Relaxed crystal structures

TaRe2B (Cmcm), relaxed in PBEsol:
{"group": "Cmcm", "cell": {"a": 3.063, "b": 9.36, "c": 7.208}, "sites": [["Re", "8f", 0, 0.1424, 0.0535], ["Ta", "4c", 0, 0.4351, 0.25], ["B", "4c", 0, 0.7313, 0.25]]}

ScOs2B (Cmcm), relaxed in r2SCAN:
{"group": "Cmcm", "cell": {"a": 3.023, "b": 9.661, "c": 7.239}, "sites": [["Os", "8f", 0, 0.1479, 0.0519], ["Sc", "4c", 0, 0.4413, 0.25], ["B", "4c", 0, 0.72, 0.25]]}

TaWB (Ima2), relaxed in PBEsol:
{"group": "Ima2", "cell": {"a": 4.843, "b": 5.614, "c": 5.611}, "sites": [["Ta", "4b", 0.25, 0.669, 0.169], ["W", "4b", 0.25, 0.3257, 0.8277], ["B", "4a", 0, 0, 0.0015]]}

HfRe2B (Cmcm), relaxed in r2SCAN:
{"group": "Cmcm", "cell": {"a": 3.159, "b": 9.59, "c": 7.264}, "sites": [["Re", "8f", 0, 0.1515, 0.0562], ["Hf", "4c", 0, 0.4477, 0.25], ["B", "4c", 0, 0.7339, 0.25]]}

WCoB (Pnma), relaxed in PBEsol:
{"group": "Pnma", "cell": {"a": 5.679, "b": 3.227, "c": 6.556}, "sites": [["W", "4c", 0.0273, 0.25, 0.1749], ["Co", "4c", 0.1428, 0.25, 0.5581], ["B", "4c", 0.7702, 0.25, 0.6252]]}

VRe2B (Cmcm), relaxed in r2SCAN:
{"group": "Cmcm", "cell": {"a": 2.974, "b": 9.184, "c": 7.041}, "sites": [["Re", "8f", 0, 0.1379, 0.0525], ["V", "4c", 0, 0.4322, 0.25], ["B", "4c", 0, 0.7401, 0.25]]}

TaWOsB (Cmc21), relaxed in PBEsol:
{"group": "Cmc2_1", "cell": {"a": 3.074, "b": 9.354, "c": 7.273}, "sites": [["W", "4a", 0, 0.1442, 0.0535], ["Os", "4a", 0, 0.1393, 0.4437], ["Ta", "4a", 0, 0.4336, 0.2522], ["B", "4a", 0, 0.7317, 0.2534]]}

NbRe2B (Cmcm), relaxed in r2SCAN:
{"group": "Cmcm", "cell": {"a": 3.092, "b": 9.403, "c": 7.211}, "sites": [["Re", "8f", 0, 0.143, 0.053], ["Nb", "4c", 0, 0.4353, 0.25], ["B", "4c", 0, 0.7287, 0.25]]}

TaRe2B (Pnma), relaxed in r2SCAN:
{"group": "Pnma", "cell": {"a": 5.797, "b": 7.255, "c": 4.973}, "sites": [["Ta", "4c", 0.0215, 0.25, 0.8698], ["Re", "8d", 0.1785, 0.0517, 0.3452], ["B", "4c", 0.8905, 0.25, 0.4104]]}

Re3B (Pnma), relaxed in r2SCAN:
{"group": "Pnma", "cell": {"a": 5.447, "b": 7.43, "c": 4.902}, "sites": [["Re", "4c", 0.0268, 0.25, 0.8387], ["Re", "8d", 0.1874, 0.0643, 0.3463], ["B", "4c", 0.8785, 0.25, 0.4269]]}

TaRe2B (I-4), relaxed in r2SCAN:
{"group": "I-4", "cell": {"a": 9.458, "c": 4.72}, "sites": [["Re", "8g", 0.0775, 0.1075, 0.2543], ["Ta", "8g", 0.3543, 0.0276, 0.9841], ["Re", "8g", 0.1699, 0.2221, 0.7317], ["B", "8g", 0.2888, 0.0451, 0.4818]]}
